Relaxed surfaces of Sb2Te2S (R-3m)

Miller indices refer to the conventional cell with roughly a = 4.2 Å, c = 30.9 Å. A slab's termination, or an adsorbate's site, needn't be the most stable one. Unless it was free, the lattice is the bulk crystal's, which may come from another functional.

A (0001) slab (1 S, 2 Sb and 2 Te atoms), relaxed in RPBE:
5
Lattice="4.0903 0 0 -2.0452 3.5423 0 0 0 21.1091" pbc="T T F"
Te 0 0 6.983
Sb 2.045 1.181 8.795
S 0 2.362 10.555
Sb 0 0 12.314
Te 2.045 1.181 14.126

A (0001) slab with N added as an adsorbate (1 N, 3 S, 6 Sb and 6 Te atoms, net moment 1 μB), relaxed in RPBE with the first 9 atoms held:
16
Lattice="0 7.0847 0 -6.1355 3.5423 0 0 0 21.1091" pbc="T T F"
Te 0 0 5.733
Te -2.045 3.542 5.733
Te -4.09 7.085 5.733
Sb -2.045 1.181 7.545
Sb -4.09 4.723 7.545
Sb 0 4.723 7.545
S -4.09 2.362 9.305
S 0 2.362 9.305
S -2.045 5.904 9.305
Sb -1.959 3.597 10.928
Sb -4.001 7.133 10.926
Sb -6.024 3.608 11.837
Te -2.238 1.326 12.936
Te -6.107 8.027 12.936
Te -3.421 5.109 13.305
N -5.12 4.131 13.629

A (0001) slab with N added as an adsorbate (1 N, 3 S, 6 Sb and 6 Te atoms), relaxed in RPBE with the first 9 atoms held:
16
Lattice="0 7.0847 0 -6.1355 3.5423 0 0 0 21.1091" pbc="T T F"
Te 0 0 5.733
Te -2.045 3.542 5.733
Te -4.09 7.085 5.733
Sb -2.045 1.181 7.545
Sb -4.09 4.723 7.545
Sb 0 4.723 7.545
S -4.09 2.362 9.305
S 0 2.362 9.305
S -2.045 5.904 9.305
Sb -1.92 3.541 10.899
Sb -3.961 7.074 10.966
Sb -5.964 3.514 11.849
Te -2.2 1.289 12.94
Te -6.108 7.947 12.972
Te -3.408 5.152 13.305
N -4.968 3.962 13.582

A (0001) slab with N added as an adsorbate (1 N, 3 S, 6 Sb and 6 Te atoms, net moment 1 μB), relaxed in RPBE with the first 9 atoms held:
16
Lattice="0 7.0847 0 -6.1355 3.5423 0 0 0 21.1091" pbc="T T F"
Te 0 0 5.733
Te -2.045 3.542 5.733
Te -4.09 7.085 5.733
Sb -2.045 1.181 7.545
Sb -4.09 4.723 7.545
Sb 0 4.723 7.545
S -4.09 2.362 9.305
S 0 2.362 9.305
S -2.045 5.904 9.305
Sb -5.804 3.554 11.06
Sb -3.663 7.001 11.061
Sb -1.768 3.377 11.293
Te -3.861 4.71 12.911
Te -1.771 7.857 13.173
Te -6.111 8.405 13.155
N -1.292 6.052 14.123

A (0001) slab (3 S, 6 Sb and 6 Te atoms), relaxed in RPBE with the first 9 atoms held:
15
Lattice="0 7.0847 0 -6.1355 3.5423 0 0 0 21.1091" pbc="T T F"
Te 0 0 5.733
Te -2.045 3.542 5.733
Te -4.09 7.085 5.733
Sb -2.045 1.181 7.545
Sb -4.09 4.723 7.545
Sb 0 4.723 7.545
S -4.09 2.362 9.305
S 0 2.362 9.305
S -2.045 5.904 9.305
Sb -0.001 0.001 11.078
Sb -2.046 3.543 11.07
Sb -4.091 7.085 11.069
Te -2.047 1.183 12.883
Te -4.088 4.724 12.882
Te 0 4.722 12.883

A (0001) slab with C added as an adsorbate (1 C, 3 S, 6 Sb and 6 Te atoms), relaxed in RPBE with the first 9 atoms held:
16
Lattice="0 7.0847 0 -6.1355 3.5423 0 0 0 21.1091" pbc="T T F"
Te 0 0 5.733
Te -2.045 3.542 5.733
Te -4.09 7.085 5.733
Sb -2.045 1.181 7.545
Sb -4.09 4.723 7.545
Sb 0 4.723 7.545
S -4.09 2.362 9.305
S 0 2.362 9.305
S -2.045 5.904 9.305
Sb -0.195 6.991 10.873
Sb -1.77 3.139 11.119
Sb -4.269 7.214 11.736
C -1.029 1.422 12.333
Te -0.374 4.96 13.014
Te -5.185 4.965 13.315
Te -2.597 8.247 13.819

A (0001) slab with C added as an adsorbate (1 C, 3 S, 6 Sb and 6 Te atoms), relaxed in RPBE with the first 9 atoms held:
16
Lattice="0 7.0847 0 -6.1355 3.5423 0 0 0 21.1091" pbc="T T F"
Te 0 0 5.733
Te -2.045 3.542 5.733
Te -4.09 7.085 5.733
Sb -2.045 1.181 7.545
Sb -4.09 4.723 7.545
Sb 0 4.723 7.545
S -4.09 2.362 9.305
S 0 2.362 9.305
S -2.045 5.904 9.305
Sb -4.072 7.25 10.644
Sb -2.113 3.818 11.31
Sb -5.867 3.879 12.235
Te -5.994 8.17 12.965
Te -2.318 8.36 12.974
Te -3.262 4.912 14.062
C -5.196 4.448 14.227

A (0001) slab with O added as an adsorbate (1 O, 3 S, 6 Sb and 6 Te atoms), relaxed in RPBE with the first 9 atoms held:
16
Lattice="0 7.0847 0 -6.1355 3.5423 0 0 0 21.1091" pbc="T T F"
Te 0 0 5.733
Te -2.045 3.542 5.733
Te -4.09 7.085 5.733
Sb -2.045 1.181 7.545
Sb -4.09 4.723 7.545
Sb 0 4.723 7.545
S -4.09 2.362 9.305
S 0 2.362 9.305
S -2.045 5.904 9.305
Sb -1.76 3.382 10.881
Sb -3.883 7.014 11.28
Sb -5.968 10.487 11.275
Te -1.88 1.196 12.959
Te -6.062 8.12 12.96
Te -4.211 4.794 13.336
O -5.608 5.585 14.334

A (0001) slab with O added as an adsorbate (1 O, 3 S, 6 Sb and 6 Te atoms), relaxed in RPBE with the first 9 atoms held:
16
Lattice="0 7.0847 0 -6.1355 3.5423 0 0 0 21.1091" pbc="T T F"
Te 0 0 5.733
Te -2.045 3.542 5.733
Te -4.09 7.085 5.733
Sb -2.045 1.181 7.545
Sb -4.09 4.723 7.545
Sb 0 4.723 7.545
S -4.09 2.362 9.305
S 0 2.362 9.305
S -2.045 5.904 9.305
Sb -2.04 3.534 10.954
Sb -4.091 7.089 10.968
Sb -0.072 7.044 11.486
Te -0.034 4.511 12.903
Te -2.25 8.345 12.896
Te -3.508 5.052 13.145
O -5.243 4.093 13.217

A (0001) slab with O added as an adsorbate (1 O, 3 S, 6 Sb and 6 Te atoms), relaxed in RPBE with the first 9 atoms held:
16
Lattice="0 7.0847 0 -6.1355 3.5423 0 0 0 21.1091" pbc="T T F"
Te 0 0 5.733
Te -2.045 3.542 5.733
Te -4.09 7.085 5.733
Sb -2.045 1.181 7.545
Sb -4.09 4.723 7.545
Sb 0 4.723 7.545
S -4.09 2.362 9.305
S 0 2.362 9.305
S -2.045 5.904 9.305
Sb -1.952 3.479 11.102
Sb -0.119 7.017 11.093
Sb -4.098 7.2 11.105
Te -4.101 4.716 12.816
Te -0.008 4.722 12.951
Te -2.05 8.262 12.951
O -4.071 4.724 14.668

A (0001) slab with O added as an adsorbate (1 O, 3 S, 6 Sb and 6 Te atoms), relaxed in RPBE with the first 9 atoms held:
16
Lattice="0 7.0847 0 -6.1355 3.5423 0 0 0 21.1091" pbc="T T F"
Te 0 0 5.733
Te -2.045 3.542 5.733
Te -4.09 7.085 5.733
Sb -2.045 1.181 7.545
Sb -4.09 4.723 7.545
Sb 0 4.723 7.545
S -4.09 2.362 9.305
S 0 2.362 9.305
S -2.045 5.904 9.305
O -4.058 3.421 10.588
Sb -4.066 7.256 11.232
Sb -6.134 3.878 11.473
Sb -1.982 3.887 11.451
Te -2.169 1.434 13.18
Te -4.06 5.065 13.234
Te -5.956 8.518 13.196

A (0001) slab with CO added as an adsorbate (1 C, 1 O, 3 S, 6 Sb and 6 Te atoms), relaxed in RPBE with the first 9 atoms held:
17
Lattice="0 7.0847 0 -6.1355 3.5423 0 0 0 21.1091" pbc="T T F"
Te 0 0 5.733
Te -2.045 3.542 5.733
Te -4.09 7.085 5.733
Sb -2.045 1.181 7.545
Sb -4.09 4.723 7.545
Sb 0 4.723 7.545
S -4.09 2.362 9.305
S 0 2.362 9.305
S -2.045 5.904 9.305
Sb -6.133 3.543 11.07
Sb -2.043 3.543 11.071
Sb -4.089 7.084 11.069
Te -2.045 1.18 12.879
Te -4.089 4.723 12.881
Te -6.134 8.266 12.88
O -4.171 5.93 17.275
C -3.994 4.861 17.627

A (0001) slab with H added as an adsorbate (1 H, 3 S, 6 Sb and 6 Te atoms), relaxed in RPBE with the first 9 atoms held:
16
Lattice="0 7.0847 0 -6.1355 3.5423 0 0 0 21.1091" pbc="T T F"
Te 0 0 5.733
Te -2.045 3.542 5.733
Te -4.09 7.085 5.733
Sb -2.045 1.181 7.545
Sb -4.09 4.723 7.545
Sb 0 4.723 7.545
S -4.09 2.362 9.305
S 0 2.362 9.305
S -2.045 5.904 9.305
Sb -2.047 3.542 10.864
Sb -4.092 7.083 10.864
Sb -0.003 7.083 12.8
Te -0.001 4.168 13.019
Te -3.613 4.999 13.017
Te -2.527 8.542 13.018
H -0.003 7.083 14.529

A (0001) slab with H added as an adsorbate (1 H, 3 S, 6 Sb and 6 Te atoms, net moment 1 μB), relaxed in RPBE with the first 9 atoms held:
16
Lattice="0 7.0847 0 -6.1355 3.5423 0 0 0 21.1091" pbc="T T F"
Te 0 0 5.733
Te -2.045 3.542 5.733
Te -4.09 7.085 5.733
Sb -2.045 1.181 7.545
Sb -4.09 4.723 7.545
Sb 0 4.723 7.545
S -4.09 2.362 9.305
S 0 2.362 9.305
S -2.045 5.904 9.305
Sb -4.091 7.05 11.021
Sb -2.038 3.465 11.112
Sb -0.007 7.006 11.112
Te -6.129 8.175 12.875
Te -2.05 8.175 12.873
Te -4.089 4.496 13.151
H -4.079 3.003 14.034

A (0001) slab with H added as an adsorbate (1 H, 3 S, 6 Sb and 6 Te atoms), relaxed in RPBE with the first 9 atoms held:
16
Lattice="0 7.0847 0 -6.1355 3.5423 0 0 0 21.1091" pbc="T T F"
Te 0 0 5.733
Te -2.045 3.542 5.733
Te -4.09 7.085 5.733
Sb -2.045 1.181 7.545
Sb -4.09 4.723 7.545
Sb 0 4.723 7.545
S -4.09 2.362 9.305
S 0 2.362 9.305
S -2.045 5.904 9.305
H -4.089 8.171 9.885
Sb -1.955 3.554 11.101
Sb -0.082 7.097 11.102
Sb -4.086 6.862 11.734
Te -1.937 1.191 13.063
Te -4.088 4.393 13.134
Te -0.099 4.733 13.062

A (0001) slab with H added as an adsorbate (1 H, 3 S, 6 Sb and 6 Te atoms, net moment 1 μB), relaxed in RPBE with the first 9 atoms held:
16
Lattice="0 7.0847 0 -6.1355 3.5423 0 0 0 21.1091" pbc="T T F"
Te 0 0 5.733
Te -2.045 3.542 5.733
Te -4.09 7.085 5.733
Sb -2.045 1.181 7.545
Sb -4.09 4.723 7.545
Sb 0 4.723 7.545
S -4.09 2.362 9.305
S 0 2.362 9.305
S -2.045 5.904 9.305
H -5.029 6.541 10.11
Sb -3.625 7.35 11.243
Sb -5.92 3.675 11.286
Sb -1.819 3.658 11.292
Te -3.859 4.887 12.988
Te -5.875 8.382 12.99
Te -1.523 1.477 13.305
